Relaxed crystal structures

Mo2P3 (P-6m2), relaxed in r2SCAN:
{"group": "P-6m2", "cell": {"a": 3.299, "c": 16.483}, "sites": [["Mo", "1a", 0, 0, 0], ["Mo", "2g", 0, 0, 0.1903], ["Mo", "1b", 0, 0, 0.5], ["P", "2h", "1/3", "2/3", 0.0946], ["P", "2h", "1/3", "2/3", 0.2791], ["P", "2h", "1/3", "2/3", 0.4107]]}

Mo2P3 (Cmc21), relaxed in r2SCAN:
{"group": "Cmc2_1", "cell": {"a": 3.182, "b": 17.727, "c": 5.227}, "sites": [["Mo", "4a", 0, 0.0405, 0], ["Mo", "4a", 0, 0.1512, 0.5162], ["P", "4a", 0, 0.5533, 0.6553], ["P", "4a", 0, 0.6386, 0.1469], ["P", "4a", 0, 0.7175, 0.8257]]}
